Relaxed surfaces of Ta3RhGe2C (Fd-3m)

Miller indices refer to the conventional cell with roughly a = 11.7 Å. A slab's termination, or an adsorbate's site, needn't be the most stable one. Unless it was free, the lattice is the bulk crystal's, which may come from another functional.

A (511) slab (20 C, 40 Ge, 20 Rh and 60 Ta atoms), relaxed in r2SCAN with the first 56 atoms held:
140
Lattice="8.2635 0 0 -4.1318 21.4693 0 0 0 26.8042" pbc="T T F"
Ta 6.198 4.162 11.289
Ta 0.549 18.556 11.518
Ta 3.583 18.556 11.518
Ge 2.066 1.293 11.632
C 0 3.976 11.948
C 4.132 3.976 11.948
Rh -2.066 14.71 11.948
C 2.066 14.71 11.948
Ge 6.198 6.659 12.265
Ta 0.549 10.865 12.379
Ta 3.583 10.865 12.379
Ta 2.066 3.789 12.607
Ta 4.68 2.118 12.941
Ta 7.715 2.118 12.941
Ge -0.602 16.582 12.92
Ge 4.734 16.582 12.92
Ta 2.066 20.86 12.976
Ge 2.066 6.427 13.084
Rh 0 7.952 13.073
Rh 4.132 7.952 13.073
Ge 6.198 9.476 13.061
Rh -2.066 18.686 13.073
C 2.066 18.686 13.073
Ta 0.549 13.785 13.204
Ta 3.583 13.785 13.204
Ta 2.066 16.512 13.169
Ge -3.53 20.79 13.225
Ge -0.602 20.79 13.225
Ta -2.066 12.114 13.538
Ta -0.549 5.038 13.767
Ta 4.68 5.038 13.767
Ge 2.066 9.244 13.881
Rh 2.066 1.193 14.197
C 6.198 1.193 14.197
C 0 11.927 14.197
C 4.132 11.927 14.197
Ge -2.066 14.61 14.514
Ta 0.549 18.817 14.628
Ta 3.583 18.817 14.628
Ta 2.066 11.741 14.856
Ge 0.602 3.065 15.169
Ge 3.53 3.065 15.169
Ta 6.198 7.343 15.225
Ta -0.549 10.07 15.19
Ta 4.68 10.07 15.19
Rh 2.066 5.169 15.322
C 6.198 5.169 15.322
Ge 2.066 14.379 15.333
Rh 0 15.903 15.322
Rh 4.132 15.903 15.322
Ge -2.066 17.428 15.31
Ta 6.198 2.994 15.418
Ta 4.68 0.267 15.453
Ta 7.715 0.267 15.453
Ge 0.602 7.272 15.474
Ge 3.53 7.272 15.474
Rh 2.066 20.155 7.811
Ge 2.066 12.305 7.866
Ta -0.595 16.498 8.031
Ta 4.727 16.497 8.031
Ge -2.066 14.268 8.1
Ge 2.066 15.313 8.106
Ge 4.652 0.646 8.27
Ge 7.744 0.646 8.27
Ge 6.198 10.703 8.43
Ge -0.677 5.009 8.517
Ge 4.809 5.009 8.516
C 2.066 2.756 8.605
Ta 0.693 7.652 8.559
Ta 3.439 7.652 8.559
Ta 2.066 4.837 8.703
Rh 0.205 13.724 8.703
Rh 3.927 13.723 8.703
Ta -3.617 19.393 8.741
Ta -0.515 19.393 8.742
Rh 6.198 2.787 8.804
Ta 2.066 0.706 9
Ta 2.066 17.742 9.098
Ta 0.529 10.65 9.263
Ta 3.603 10.65 9.263
C -0.01 17.521 9.716
C 4.142 17.521 9.716
C 2.066 6.694 9.794
Rh 6.198 6.69 9.854
Ta 0.43 2.867 10.046
Ta 3.702 2.867 10.046
Ge 2.066 20.279 10.125
Ta -2.066 17.242 10.434
Ge -0.663 8.653 10.577
Ge 4.795 8.653 10.577
Ta 0.559 15.619 10.653
Ta 3.573 15.619 10.653
Ge 6.198 1.451 10.804
C 2.066 10.693 10.795
Ge -0.691 12.886 10.832
Ta 2.066 12.868 10.827
Ge 4.823 12.886 10.832
Ge -2.066 19.933 10.81
Rh -4.123 21.424 10.927
Rh -0.009 21.424 10.927
Ta 0.491 5.838 10.983
Ta 3.64 5.838 10.983
Ta 2.066 8.553 11.033
Rh -2.066 10.744 10.999
Ta -2.066 20.1 15.676
Ta -0.475 12.989 16.057
Ta 4.606 12.989 16.057
Rh 2.066 9.113 16.421
C -0.028 19.831 16.418
C 4.16 19.831 16.418
C 6.198 9.201 16.456
Ge 2.066 17.127 16.484
Ta -0.47 5.187 16.899
Ta 4.601 5.187 16.899
Ta 2.066 19.734 16.943
Ge 2.066 1.198 16.96
Rh 2.066 13.034 17.33
Ta -2.066 15.242 17.284
Rh -0.09 2.363 17.376
Rh 4.221 2.363 17.375
Ta -2.066 11.086 17.489
Ta -0.559 17.941 17.46
Ta 4.691 17.941 17.46
Ta -0.531 8.314 17.627
Ta 4.663 8.313 17.627
Ge 0.66 10.91 17.62
Ge 3.472 10.91 17.62
C -2.066 13.168 17.565
Ge 2.066 3.9 17.725
Ta 2.066 6.636 17.789
Ge 0.627 15.095 17.797
Ge 3.505 15.095 17.797
Ge 6.198 0.806 17.917
Ta -3.548 20.868 18.082
Ta -0.585 20.868 18.082
C -2.066 16.99 18.41
Ge 6.198 3.556 18.469
C 0.026 6.525 18.592
C 4.106 6.525 18.592
Ta 6.198 6.235 18.948

A (100) slab (8 C, 16 Ge, 8 Rh and 24 Ta atoms), relaxed in r2SCAN with the first 23 atoms held:
56
Lattice="8.2635 0 0 0 8.2635 0 0 0 25.8104" pbc="T T F"
Ge 2.066 2.668 10.631
Ge 2.066 5.596 10.631
C 0 0 11.056
C 4.132 0 11.056
Rh 0 4.132 11.056
Rh 4.132 4.132 11.056
Ge 6.198 2.668 11.482
Ge 6.198 5.596 11.482
Ta 6.198 0 11.741
Ta 0.549 1.517 12.517
Ta 3.583 1.517 12.517
Ta 0.549 6.746 12.517
Ta 3.583 6.746 12.517
Ta 2.066 4.132 13.293
Ge 4.734 4.132 13.552
Ge 7.661 4.132 13.552
C 2.066 2.066 13.978
Rh 6.198 2.066 13.978
C 2.066 6.198 13.978
Rh 6.198 6.198 13.978
Ge 4.734 0 14.404
Ge 7.661 0 14.404
Ta 2.066 0 14.663
Ge 0.711 0 7.598
Ge 3.42 0 7.598
Ta 6.198 0 7.759
C 6.198 2.067 8.267
C 6.198 6.197 8.267
Rh 2.066 2.035 8.361
Ge 0.613 4.132 8.421
Ge 3.518 4.132 8.421
Rh 2.066 6.229 8.361
Ta 6.198 4.132 9.007
Ta 4.583 1.58 9.565
Ta 7.812 1.58 9.565
Ta 4.583 6.684 9.565
Ta 7.812 6.684 9.565
Ta 2.066 0 10.397
Ta 0.547 2.541 15.446
Ta 3.585 2.541 15.446
Ta 0.547 5.722 15.446
Ta 3.585 5.722 15.446
Ta 6.198 4.132 16.017
Ge 6.198 1.368 16.639
Ge 6.198 6.896 16.639
Rh 0.087 0 16.773
Rh 4.045 0 16.773
C 4.138 4.132 16.79
C 8.257 4.132 16.79
Ta 2.066 4.132 17.431
Ge 2.066 1.439 17.633
Ge 2.066 6.825 17.633
Ta 4.728 2.785 18.266
Ta 7.668 2.785 18.266
Ta 4.728 5.478 18.266
Ta 7.668 5.478 18.266

A (210) slab (16 C, 32 Ge, 16 Rh and 48 Ta atoms), relaxed in r2SCAN with the first 43 atoms held:
112
Lattice="11.6864 0 0 -5.8432 13.0658 0 0 0 26.1142" pbc="T T F"
Ge 5.417 6.723 11.206
Ta -0.685 11.106 11.288
Ta 3.606 11.106 11.288
Ge -0.426 2.423 11.37
Ta -1.461 5.267 11.635
Ge -3.347 9.717 11.751
Ta 4.382 1 11.9
C 2.922 2.613 11.941
Rh 8.765 2.613 11.941
C 0 9.146 11.941
Rh 5.843 9.146 11.941
Ta 1.461 4.226 11.982
Ge 3.347 8.575 12.131
Ta 1.461 13.025 12.247
Ge 6.269 2.804 12.512
Ta 0.685 7.186 12.594
Ta 8.08 7.186 12.594
Ge 6.269 11.569 12.676
Ta 1.461 1.347 12.941
Ge 3.347 5.797 13.057
C 0 5.226 13.247
Rh 5.843 5.226 13.247
Ta 1.461 10.146 13.207
Rh -2.922 11.759 13.247
C 2.922 11.759 13.247
Ta 10.226 0.306 13.288
Ge 8.339 4.655 13.438
Ta -1.461 9.105 13.554
Ge -0.426 11.95 13.819
Ta -0.685 3.266 13.901
Ta 3.606 3.266 13.901
Ge 5.417 7.649 13.983
Ta 4.382 10.493 14.248
Ge 8.339 1.878 14.364
Ta -1.461 6.227 14.513
C 0 1.307 14.554
Rh 5.843 1.307 14.554
C -2.922 7.839 14.554
Rh 2.922 7.839 14.554
Ta 7.304 9.452 14.595
Ge 3.347 0.735 14.744
Ta 1.461 5.186 14.86
Ge 0.426 8.03 15.125
Ge 6.463 1.153 7.416
Ge 9.921 3.31 7.908
Ta 7.349 3.768 7.943
C 2.995 1.187 8.078
Rh 8.793 1.145 8.173
Ta 4.419 2.724 8.255
C 5.716 7.723 8.305
Ge -0.282 1.371 8.419
Ta -4.171 12.709 8.364
Ge 6.482 10.314 8.602
Ta 5.202 5.823 8.746
Ge -0.478 10.28 8.71
Ta 4.414 11.89 8.685
Ge 2.562 4.611 8.975
Ta -2.196 5.627 8.955
Ta -1.329 13.015 9.029
C 2.962 10.412 9.169
Ta 1.518 12.02 9.344
C 5.856 3.854 9.393
Rh -2.848 10.42 9.402
Rh 0.102 3.946 9.461
Ta 4.451 8.914 9.493
Ta 7.296 7.939 9.617
Ta 2.147 1.99 9.936
Ge 0.465 6.412 9.855
Ta 6.623 1.933 10.04
Ta 1.473 9.228 10.272
Ge 9.237 0.659 10.476
Ta 7.339 4.881 10.643
Rh 2.937 6.554 10.645
C 8.743 6.577 10.644
Ta -1.418 8.15 10.634
C 0.051 13.037 10.64
Rh -0.013 0.062 10.783
Ge -3.364 12.465 10.832
Ta 4.382 3.873 10.979
Ta -5.095 12.43 15.197
Ge 6.266 3.737 15.267
Ta 2.095 12.341 15.27
Rh 8.829 3.951 15.718
Ta 7.292 6.621 15.698
Rh 0.082 10.467 15.655
Ta 1.458 2.317 15.771
C 2.967 3.87 15.837
C 5.78 10.423 15.838
Ta 4.36 5.546 15.971
Ge -2.336 10.95 15.958
Ta 10.295 1.325 16.291
Ge 2.483 9.725 16.306
Ta -2.125 8.341 16.422
Ge -0.478 4.208 16.546
Ta 5.1 8.369 16.567
Ta 4.413 2.542 16.835
Ge -0.392 12.921 16.817
Ta 7.435 1.67 16.895
Rh -0.049 6.542 16.934
Ta 4.331 11.571 16.933
Rh 2.876 0.048 16.993
C 8.754 0.05 17.1
Ge 2.461 7.092 17.174
C 5.792 6.514 17.254
Ta -4.507 10.441 17.303
Ta 2.112 4.455 17.599
Ta 6.62 4.636 17.62
Ge -2.524 5.894 17.567
Ge -5.294 13.024 18.011
Rh -0.012 2.505 18.158
Ge 9.176 3.214 18.281
Ge 2.426 1.989 18.581
